Relaxed structures: I41/amd HfSiO4(110) on Pnma Mg2SiO4(100)

2 cells of HfSiO4(110) on 2 of Mg2SiO4(100), with [001] along [010]; the film is strained by +2.2% and −0.4% in the plane and −1.2% along its normal. The learned potential PET-MAD placed the film on the substrate, for up to three pairs of terminations. DFT then relaxed up to 6 Å on each side of the interface, with the rest of the substrate held and the rest of the film rigid, and the same atoms of each slab alone.

The strained slab of I41/amd HfSiO4(110) alone (16 Hf, 64 O and 16 Si atoms), relaxed in r2SCAN+rVV10:
96
Lattice="0 5.9408 0 -9.4787 0 0 0 0 32" pbc="T T F"
O -7.77 1.321 7.041
O -4.256 1.676 7.04
O -3.031 4.291 7.041
O -8.995 4.647 7.04
Si -8.384 0.013 7.819
Si -3.645 2.983 7.819
Hf -3.645 0.013 8.08
Hf -8.384 2.983 8.08
O -9.366 0.993 8.765
O -2.665 2.004 8.768
O -4.627 3.963 8.765
O -7.404 4.974 8.768
O -5.128 0.425 9.44
O -6.903 2.572 9.442
O -0.388 3.395 9.441
O -2.163 5.542 9.442
Si -6.015 1.498 10.286
Hf -1.275 1.498 10.257
Hf -6.014 4.469 10.257
Si -1.275 4.469 10.286
O -6.882 0.433 11.135
O -5.146 2.564 11.133
O -2.143 3.404 11.135
O -0.406 5.534 11.133
O -2.777 1.081 11.701
O -9.25 1.916 11.699
O -7.516 4.051 11.701
O -4.51 4.887 11.699
Hf -8.384 0.013 12.567
Si -3.644 0.014 12.562
Si -8.384 2.984 12.562
Hf -3.645 2.983 12.567
O -4.485 1.092 13.433
O -7.548 1.905 13.437
O -9.224 4.063 13.433
O -2.809 4.875 13.437
O -0.44 0.42 13.983
O -2.116 2.578 13.987
O -5.179 3.39 13.983
O -6.855 5.549 13.987
Hf -6.014 1.5 14.851
Si -1.276 1.499 14.857
Si -6.016 4.469 14.857
Hf -1.274 4.471 14.851
O -2.134 0.424 15.72
O -0.414 2.572 15.717
O -6.873 3.394 15.72
O -5.154 5.543 15.717
O -7.523 1.088 16.282
O -4.502 1.909 16.279
O -2.783 4.059 16.282
O -9.241 4.88 16.279
Si -8.384 0.014 17.142
Hf -3.645 0.013 17.148
Hf -8.384 2.983 17.148
Si -3.644 2.984 17.142
O -9.224 1.092 18.013
O -2.809 1.905 18.017
O -4.485 4.063 18.013
O -7.548 4.875 18.017
O -5.179 0.42 18.563
O -6.855 2.578 18.567
O -0.44 3.39 18.563
O -2.116 5.549 18.567
Si -6.016 1.499 19.437
Hf -1.274 1.5 19.432
Hf -6.014 4.471 19.432
Si -1.276 4.469 19.437
O -6.879 0.432 20.3
O -5.15 2.565 20.298
O -2.139 3.402 20.3
O -0.411 5.536 20.298
O -2.781 1.081 20.865
O -9.246 1.917 20.863
O -7.52 4.052 20.865
O -4.507 4.887 20.863
Hf -8.385 0.012 21.749
Si -3.645 0.014 21.713
Si -8.384 2.984 21.713
Hf -3.645 2.983 21.749
O -4.535 1.083 22.561
O -7.496 1.915 22.563
O -9.275 4.053 22.561
O -2.757 4.885 22.563
O -0.296 0.525 23.231
O -2.261 2.472 23.237
O -5.036 3.495 23.231
O -7.001 5.443 23.237
Hf -6.015 1.499 23.915
Hf -1.276 4.469 23.915
Si -1.275 1.499 24.189
Si -6.015 4.47 24.189
O -1.866 0.187 24.977
O -0.68 2.812 24.974
O -6.605 3.157 24.977
O -5.42 5.782 24.974
